Relaxed structures from a DFT study of P on Ge's site at the perfect screw dislocation in Ge (Fd-3m)

They can include metastable forms and reference structures, such as a clean host or a free molecule. Learned potentials proposed many of the starting structures, and made any amorphous part.

The defect in the dipole's cell (Ge575P, charge +1), relaxed in r2SCAN:
576
Lattice="21.2816 -19.7002 2.0054 20.7081 19.7002 -2.014 0 0 16.0607" pbc="T T T"
Ge 30.152 10.278 -0.968
Ge 13.866 6.902 -0.659
Ge 27.81 7.039 -0.712
Ge 13.869 9.36 -0.73
Ge 27.824 9.491 -0.735
Ge 16.187 10.199 -0.584
Ge 16.187 12.658 -0.562
Ge 25.484 13.594 -0.596
Ge 18.551 6.134 -0.482
Ge 25.502 6.193 -0.523
Ge 20.864 6.98 -0.463
Ge 20.854 9.439 -0.516
Ge 23.17 10.286 -0.55
Ge 23.165 12.747 -0.512
Ge 18.501 13.502 -0.484
Ge 18.481 15.96 -0.366
Ge 18.587 3.677 -0.333
Ge 20.787 16.816 -0.332
Ge 20.726 19.272 -0.091
Ge 27.885 -0.372 0.033
Ge 16.45 0.376 -0.029
Ge 40.825 0.396 -0.037
Ge 14.193 -0.476 0.051
Ge 5.843 0.474 0.075
Ge 36.092 3.611 0.094
P 32.246 3.86 0.113
Ge 25.757 -3.659 0.417
Ge 14.116 -2.94 0.376
Ge 30.12 0.546 0.367
Ge 5.721 2.922 0.361
Ge 28.078 -2.811 0.561
Ge 8.053 3.671 0.622
Ge 11.836 -3.873 0.673
Ge 8.048 6.15 0.727
Ge 11.821 -6.292 0.758
Ge 30.457 -6.969 0.864
Ge 10.358 9.421 1.005
Ge 31.312 9.568 1.033
Ge 9.463 -6.965 1.099
Ge 10.362 6.953 1.088
Ge 31.252 7.149 1.068
Ge 32.77 -6.161 1.21
Ge 12.694 10.197 1.227
Ge 32.756 -3.677 1.298
Ge 28.933 6.316 1.315
Ge 26.664 10.302 1.32
Ge 7.066 -2.772 1.439
Ge 12.758 2.796 1.404
Ge 15.051 6.104 1.399
Ge 17.362 9.395 1.439
Ge 24.342 9.473 1.445
Ge 26.669 12.768 1.363
Ge 15.001 13.506 1.411
Ge 35.079 -2.899 1.509
Ge 28.783 3.895 1.453
Ge 17.371 6.937 1.498
Ge 24.342 7.014 1.494
Ge 19.678 10.239 1.488
Ge 19.67 12.697 1.518
Ge 21.983 13.543 1.517
Ge 4.752 -3.639 1.558
Ge 15.075 3.643 1.554
Ge 22.032 6.164 1.557
Ge 21.956 16 1.645
Ge 10.759 -0.567 1.672
Ge 34.965 -0.424 1.748
Ge 19.758 2.851 1.712
Ge 26.569 2.91 1.665
Ge 22.061 3.705 1.699
Ge 26.625 0.445 1.94
Ge 37.303 0.363 1.899
Ge 17.542 -0.457 2.041
Ge 24.369 -0.411 2.012
Ge 2.298 0.436 1.967
Ge 12.976 0.368 1.966
Ge 19.843 0.398 1.991
Ge 6.982 -0.337 2.105
Ge 20.071 -16.849 2.232
Ge 37.161 2.808 2.173
Ge 22.368 -15.986 2.276
Ge 22.23 -3.708 2.308
Ge 17.596 -2.913 2.281
Ge 22.328 -13.529 2.42
Ge 19.95 -7.009 2.439
Ge 22.265 -6.164 2.449
Ge 15.289 -3.754 2.385
Ge 24.536 -2.855 2.355
Ge 4.554 3.74 2.376
Ge 17.666 -12.779 2.463
Ge 24.64 -12.686 2.502
Ge 17.644 -10.315 2.524
Ge 24.635 -10.225 2.54
Ge 19.963 -9.469 2.478
Ge 15.301 -6.21 2.526
Ge 15.345 -13.636 2.553
Ge 26.953 -6.923 2.62
Ge 10.626 -2.89 2.619
Ge 26.951 -9.381 2.683
Ge 29.303 -3.652 2.694
Ge 32.264 3.918 2.664
Ge 12.971 -9.481 2.757
Ge 12.987 -7.032 2.753
Ge 29.29 -6.127 2.811
Ge 9.21 3.008 2.755
Ge 9.11 0.599 3.041
Ge 30.087 0.63 2.999
Ge 32.476 6.317 2.971
Ge 30.139 10.332 3.105
Ge 33.975 -7.047 3.215
Ge 8.293 -6.119 3.185
Ge 11.551 6.114 3.167
Ge 8.314 -3.647 3.288
Ge 31.61 -2.883 3.339
Ge 30.047 3.051 3.328
Ge 11.56 3.643 3.314
Ge 13.863 9.399 3.289
Ge 27.817 9.516 3.326
Ge 13.874 6.933 3.362
Ge 27.795 7.061 3.37
Ge 16.186 10.219 3.418
Ge 16.176 12.683 3.431
Ge 25.481 13.581 3.41
Ge 36.263 -3.722 3.524
Ge 18.545 6.123 3.532
Ge 25.489 6.21 3.515
Ge 20.852 9.431 3.496
Ge 23.168 10.277 3.466
Ge 23.165 12.736 3.5
Ge 18.495 13.514 3.525
Ge 38.582 -2.91 3.65
Ge 3.551 -2.84 3.623
Ge 16.267 2.815 3.623
Ge 20.859 6.972 3.553
Ge 18.472 15.975 3.64
Ge 18.579 3.665 3.682
Ge 25.475 3.754 3.673
Ge 20.78 16.824 3.679
Ge 23.193 2.888 3.751
Ge 38.532 -0.451 3.868
Ge 27.957 -0.338 3.899
Ge 33.94 0.397 3.895
Ge 40.835 0.4 3.941
Ge 20.704 19.279 3.94
Ge 3.389 -0.395 3.963
Ge 21.002 -0.428 4.032
Ge 16.313 0.369 3.994
Ge 23.283 0.433 4.009
Ge 13.993 -0.491 4.102
Ge 5.646 0.458 4.053
Ge 18.802 -16.032 4.223
Ge 23.534 -16.811 4.254
Ge 18.762 -3.735 4.306
Ge 21.068 -2.882 4.284
Ge 31.751 -0.565 4.305
Ge 36.039 3.656 4.29
Ge 18.833 -13.577 4.445
Ge 21.151 -12.727 4.437
Ge 18.789 -6.193 4.44
Ge 25.738 -3.645 4.428
Ge 14.115 -2.938 4.391
Ge 33.708 2.834 4.367
Ge 5.727 2.92 4.373
Ge 25.811 -13.504 4.512
Ge 21.136 -10.266 4.488
Ge 16.479 -9.488 4.549
Ge 23.457 -9.422 4.532
Ge 16.475 -7.029 4.519
Ge 23.449 -6.959 4.483
Ge 28.055 -2.779 4.546
Ge 14.15 -12.78 4.628
Ge 25.77 -6.113 4.58
Ge 28.131 -12.687 4.69
Ge 14.162 -10.324 4.699
Ge 28.129 -10.23 4.705
Ge 11.781 -3.681 4.651
Ge 8.002 3.86 4.676
Ge 11.777 -6.158 4.765
Ge 8.004 6.279 4.757
Ge 30.464 -6.985 4.886
Ge 30.457 -9.447 4.96
Ge 31.306 7.044 5.046
Ge 10.364 9.428 5.021
Ge 31.336 9.491 5.043
Ge 10.357 6.967 5.096
Ge 9.451 -6.918 5.156
Ge 32.818 -6.292 5.211
Ge 32.825 -3.87 5.279
Ge 29.002 6.192 5.321
Ge 12.692 10.21 5.272
Ge 7.078 -2.817 5.425
Ge 15.051 6.089 5.412
Ge 17.362 9.396 5.443
Ge 26.641 10.334 5.35
Ge 26.648 12.787 5.394
Ge 15.014 13.485 5.434
Ge 35.099 -2.915 5.542
Ge 12.773 2.759 5.453
Ge 28.974 3.717 5.463
Ge 17.37 6.933 5.51
Ge 24.33 7.02 5.524
Ge 24.332 9.479 5.471
Ge 19.681 10.239 5.5
Ge 19.674 12.7 5.524
Ge 21.99 13.547 5.527
Ge 4.759 -3.66 5.56
Ge 15.088 3.622 5.576
Ge 22.022 6.17 5.58
Ge 21.966 16.008 5.65
Ge 9.08 0.549 5.682
Ge 19.743 2.854 5.737
Ge 26.666 2.924 5.67
Ge 22.041 3.713 5.733
Ge 35.18 -0.439 5.824
Ge 37.448 0.376 5.937
Ge 26.819 0.473 5.926
Ge 17.537 -0.46 6.008
Ge 6.864 -0.388 5.969
Ge 24.505 -0.394 6.023
Ge 2.296 0.434 6.026
Ge 19.82 0.399 5.983
Ge 12.86 0.324 6.132
Ge 20.005 -16.846 6.203
Ge 37.252 2.819 6.241
Ge 22.328 -15.997 6.262
Ge 22.244 -3.693 6.327
Ge 17.588 -2.913 6.288
Ge 22.326 -13.539 6.431
Ge 15.284 -3.761 6.405
Ge 24.556 -2.841 6.381
Ge 4.545 3.737 6.372
Ge 17.654 -12.756 6.477
Ge 24.642 -12.696 6.515
Ge 17.648 -10.296 6.541
Ge 19.967 -9.456 6.497
Ge 19.958 -6.997 6.458
Ge 15.302 -6.218 6.534
Ge 22.274 -6.153 6.467
Ge 15.333 -13.592 6.584
Ge 24.63 -10.237 6.554
Ge 26.947 -6.954 6.626
Ge 9.212 2.873 6.62
Ge 12.975 -9.488 6.738
Ge 26.956 -9.421 6.689
Ge 12.979 -7.029 6.717
Ge 29.268 -3.664 6.676
Ge 32.49 3.653 6.686
Ge 29.271 -6.136 6.817
Ge 10.628 -3.019 6.787
Ge 31.732 -0.611 6.942
Ge 32.524 6.123 6.916
Ge 10.729 -0.61 7.065
Ge 30.16 10.277 7.11
Ge 8.268 -6.104 7.233
Ge 31.622 -3.025 7.209
Ge 11.53 6.107 7.174
Ge 33.975 -7.032 7.281
Ge 11.518 3.634 7.295
Ge 27.816 7.049 7.329
Ge 13.87 9.36 7.297
Ge 27.826 9.498 7.308
Ge 8.274 -3.641 7.351
Ge 30.199 2.9 7.436
Ge 13.867 6.902 7.369
Ge 16.189 10.197 7.431
Ge 16.192 12.653 7.443
Ge 25.481 13.598 7.445
Ge 36.285 -3.757 7.536
Ge 25.511 6.199 7.519
Ge 20.852 9.442 7.518
Ge 23.168 10.289 7.49
Ge 23.162 12.75 7.523
Ge 18.504 13.5 7.538
Ge 3.571 -2.842 7.627
Ge 18.55 6.138 7.552
Ge 20.863 6.982 7.577
Ge 38.592 -2.917 7.673
Ge 16.284 2.824 7.657
Ge 18.588 3.68 7.712
Ge 25.53 3.743 7.681
Ge 18.488 15.958 7.65
Ge 20.792 16.816 7.689
Ge 33.877 0.325 7.812
Ge 23.226 2.89 7.755
Ge 38.554 -0.464 7.928
Ge 20.739 19.271 7.925
Ge 3.53 -0.393 7.981
Ge 20.981 -0.425 8.023
Ge 27.856 -0.389 8.048
Ge 16.452 0.377 8.005
Ge 23.282 0.432 7.979
Ge 40.832 0.4 7.981
Ge 14.194 -0.476 8.085
Ge 5.849 0.467 8.102
Ge 23.517 -16.808 8.252
Ge 18.858 -16.02 8.26
Ge 18.756 -3.729 8.318
Ge 21.062 -2.879 8.296
Ge 30.072 0.56 8.322
Ge 36.09 3.623 8.339
Ge 21.153 -12.722 8.446
Ge 25.75 -3.667 8.445
Ge 14.118 -2.94 8.409
Ge 5.724 2.917 8.378
Ge 18.837 -13.566 8.452
Ge 25.811 -13.505 8.534
Ge 21.141 -10.264 8.501
Ge 23.459 -9.423 8.545
Ge 16.466 -7.032 8.537
Ge 23.45 -6.964 8.498
Ge 18.781 -6.189 8.455
Ge 33.782 2.745 8.533
Ge 14.147 -12.775 8.65
Ge 16.474 -9.491 8.569
Ge 25.77 -6.129 8.592
Ge 28.069 -2.821 8.587
Ge 8.055 3.668 8.644
Ge 14.147 -10.307 8.717
Ge 11.838 -3.875 8.707
Ge 28.123 -12.668 8.755
Ge 28.124 -10.215 8.75
Ge 11.826 -6.295 8.795
Ge 8.047 6.147 8.755
Ge 30.46 -6.976 8.893
Ge 30.461 -9.443 8.976
Ge 31.358 6.948 9.024
Ge 10.357 9.416 9.035
Ge 31.367 9.418 9.045
Ge 10.36 6.949 9.117
Ge 9.469 -6.967 9.16
Ge 32.776 -6.178 9.241
Ge 32.783 -3.701 9.331
Ge 28.997 6.28 9.312
Ge 12.693 10.188 9.259
Ge 12.753 2.796 9.436
Ge 29.022 3.864 9.42
Ge 15.047 6.106 9.43
Ge 26.671 10.298 9.362
Ge 26.669 12.765 9.402
Ge 15.023 13.446 9.439
Ge 7.065 -2.776 9.483
Ge 17.366 6.942 9.528
Ge 24.354 7.012 9.535
Ge 17.357 9.401 9.467
Ge 24.346 9.473 9.483
Ge 19.673 10.242 9.519
Ge 19.666 12.699 9.548
Ge 21.977 13.547 9.549
Ge 4.747 -3.636 9.593
Ge 35.126 -2.973 9.555
Ge 15.069 3.643 9.587
Ge 22.04 6.165 9.595
Ge 10.757 -0.569 9.708
Ge 26.736 2.916 9.677
Ge 21.951 16.003 9.676
Ge 35.043 -0.532 9.802
Ge 19.772 2.855 9.757
Ge 22.084 3.706 9.752
Ge 37.351 0.352 9.939
Ge 24.383 -0.401 10.043
Ge 2.309 0.437 9.988
Ge 12.974 0.368 9.998
Ge 19.847 0.4 10.028
Ge 26.644 0.45 9.971
Ge 17.545 -0.456 10.075
Ge 6.979 -0.34 10.142
Ge 20.069 -16.843 10.218
Ge 37.359 2.807 10.229
Ge 22.367 -15.983 10.276
Ge 22.237 -3.702 10.338
Ge 17.597 -2.914 10.313
Ge 22.323 -13.527 10.445
Ge 15.289 -3.759 10.418
Ge 24.543 -2.849 10.384
Ge 4.562 3.741 10.389
Ge 17.66 -12.767 10.494
Ge 24.637 -12.686 10.529
Ge 19.967 -9.463 10.51
Ge 19.955 -7.003 10.469
Ge 22.269 -6.159 10.48
Ge 15.341 -13.613 10.593
Ge 17.649 -10.307 10.557
Ge 24.633 -10.226 10.569
Ge 26.954 -6.925 10.648
Ge 15.302 -6.217 10.558
Ge 26.95 -9.383 10.711
Ge 29.314 -3.658 10.716
Ge 10.624 -2.894 10.653
Ge 12.988 -9.503 10.785
Ge 12.99 -7.051 10.785
Ge 29.293 -6.132 10.837
Ge 9.202 3.007 10.784
Ge 32.614 3.6 10.831
Ge 30.106 0.591 10.961
Ge 32.573 6.071 10.954
Ge 9.106 0.599 11.075
Ge 30.19 10.216 11.126
Ge 33.979 -7.061 11.249
Ge 8.299 -6.136 11.238
Ge 11.547 6.113 11.198
Ge 8.316 -3.656 11.334
Ge 30.253 2.987 11.339
Ge 11.553 3.642 11.344
Ge 13.86 9.396 11.323
Ge 27.843 9.478 11.349
Ge 31.631 -2.902 11.357
Ge 13.87 6.931 11.394
Ge 27.846 7.019 11.379
Ge 25.477 13.582 11.442
Ge 36.312 -3.811 11.545
Ge 25.528 6.193 11.54
Ge 20.847 9.434 11.527
Ge 16.186 10.208 11.459
Ge 23.163 10.28 11.496
Ge 16.181 12.665 11.479
Ge 23.159 12.739 11.531
Ge 18.541 6.128 11.562
Ge 20.856 6.975 11.582
Ge 18.495 13.507 11.562
Ge 38.607 -2.933 11.678
Ge 3.545 -2.836 11.657
Ge 16.26 2.813 11.653
Ge 18.571 3.668 11.71
Ge 25.597 3.736 11.695
Ge 18.476 15.965 11.681
Ge 20.78 16.821 11.718
Ge 23.273 2.888 11.783
Ge 38.58 -0.477 11.894
Ge 27.984 -0.351 11.916
Ge 34.058 0.277 11.928
Ge 3.385 -0.392 11.995
Ge 16.309 0.366 12.025
Ge 23.301 0.433 12.044
Ge 40.873 0.39 11.969
Ge 20.709 19.275 11.983
Ge 13.99 -0.495 12.134
Ge 21.013 -0.424 12.065
Ge 5.641 0.462 12.086
Ge 23.548 -16.81 12.257
Ge 18.935 -16.026 12.263
Ge 18.766 -3.735 12.337
Ge 21.074 -2.88 12.315
Ge 31.797 -0.57 12.264
Ge 36.26 3.625 12.293
Ge 14.112 -2.945 12.423
Ge 5.717 2.924 12.403
Ge 18.841 -13.571 12.474
Ge 25.811 -13.504 12.538
Ge 21.156 -12.72 12.469
Ge 21.143 -10.26 12.519
Ge 23.453 -6.957 12.513
Ge 18.791 -6.193 12.472
Ge 25.745 -3.646 12.455
Ge 16.482 -9.495 12.586
Ge 23.462 -9.418 12.562
Ge 16.476 -7.035 12.552
Ge 25.773 -6.113 12.609
Ge 28.063 -2.788 12.568
Ge 34.051 2.663 12.592
Ge 14.175 -12.798 12.669
Ge 28.13 -12.689 12.718
Ge 14.169 -10.341 12.738
Ge 28.128 -10.233 12.734
Ge 11.778 -3.695 12.682
Ge 7.995 3.859 12.706
Ge 11.779 -6.176 12.793
Ge 8.001 6.279 12.787
Ge 30.461 -6.993 12.915
Ge 30.455 -9.452 12.99
Ge 31.376 6.834 13.083
Ge 10.355 6.966 13.127
Ge 31.38 9.35 13.088
Ge 10.361 9.427 13.053
Ge 9.475 -6.997 13.183
Ge 32.814 -6.306 13.242
Ge 32.826 -3.888 13.309
Ge 12.689 10.208 13.306
Ge 15.047 6.089 13.442
Ge 29.027 6.153 13.355
Ge 26.649 10.318 13.363
Ge 26.653 12.775 13.413
Ge 7.072 -2.81 13.454
Ge 12.765 2.758 13.482
Ge 29.144 3.687 13.494
Ge 17.366 6.934 13.545
Ge 24.34 7.012 13.537
Ge 17.359 9.396 13.484
Ge 24.336 9.472 13.49
Ge 19.678 10.239 13.533
Ge 15.014 13.464 13.489
Ge 4.754 -3.658 13.593
Ge 35.148 -3.055 13.555
Ge 15.08 3.621 13.604
Ge 22.027 6.167 13.6
Ge 19.672 12.699 13.562
Ge 21.987 13.548 13.561
Ge 9.075 0.551 13.715
Ge 26.784 2.907 13.724
Ge 22.052 3.709 13.735
Ge 21.963 16.008 13.688
Ge 35.27 -0.635 13.807
Ge 19.748 2.852 13.751
Ge 37.485 0.343 13.949
Ge 17.536 -0.463 14.037
Ge 6.858 -0.382 14.002
Ge 19.819 0.396 14.009
Ge 26.858 0.458 13.958
Ge 24.528 -0.393 14.056
Ge 2.298 0.435 14.066
Ge 20.117 -16.854 14.228
Ge 12.856 0.324 14.161
Ge 37.454 2.808 14.23
Ge 22.402 -15.994 14.289
Ge 17.585 -2.919 14.317
Ge 15.28 -3.769 14.436
Ge 22.251 -3.692 14.357
Ge 24.566 -2.84 14.411
Ge 4.55 3.741 14.416
Ge 22.338 -13.536 14.459
Ge 17.663 -12.762 14.522
Ge 24.649 -12.691 14.544
Ge 19.971 -9.456 14.531
Ge 19.961 -6.998 14.489
Ge 22.278 -6.151 14.498
Ge 15.349 -13.63 14.623
Ge 17.652 -10.302 14.578
Ge 24.635 -10.233 14.584
Ge 15.297 -6.229 14.565
Ge 26.959 -9.419 14.72
Ge 26.948 -6.954 14.656
Ge 29.263 -3.666 14.701
Ge 9.205 2.875 14.653
Ge 12.973 -9.509 14.766
Ge 12.973 -7.045 14.75
Ge 29.269 -6.136 14.846
Ge 10.627 -3.021 14.812
Ge 31.704 -0.607 14.899
Ge 10.727 -0.612 15.092
Ge 8.271 -6.117 15.233
Ge 31.61 -3.015 15.224
Ge 33.99 2.634 15.179
Ge 11.528 6.107 15.206
Ge 32.466 6.129 15.208
Ge 33.97 -7.034 15.318
Ge 11.514 3.634 15.328
Ge 8.274 -3.649 15.364
Ge 36.286 -3.784 15.6
Ge 33.909 0.22 15.649
Ge 38.588 -2.928 15.714
Ge 3.568 -2.84 15.661
Ge 16.283 2.822 15.678
Ge 30.091 2.932 15.69
Ge 25.509 3.735 15.671
Ge 23.208 2.882 15.758
Ge 38.546 -0.474 15.966
Ge 3.527 -0.392 16.021
Ge 20.978 -0.431 16.049
Ge 23.281 0.425 16.002
Ge 23.528 -16.808 16.305
Ge 19.002 -16.023 16.277
Ge 18.751 -3.737 16.347
Ge 21.059 -2.886 16.324
Ge 18.863 -13.572 16.484
Ge 21.169 -12.717 16.479
Ge 21.151 -10.26 16.532
Ge 23.455 -6.959 16.529
Ge 18.774 -6.2 16.485
Ge 25.813 -13.502 16.566
Ge 16.458 -9.514 16.603
Ge 23.466 -9.418 16.576
Ge 16.455 -7.047 16.569
Ge 25.775 -6.123 16.623
Ge 14.118 -12.819 16.708
Ge 28.125 -12.665 16.787
Ge 14.116 -10.33 16.753
Ge 28.125 -10.212 16.782
Ge 30.461 -9.437 17.008
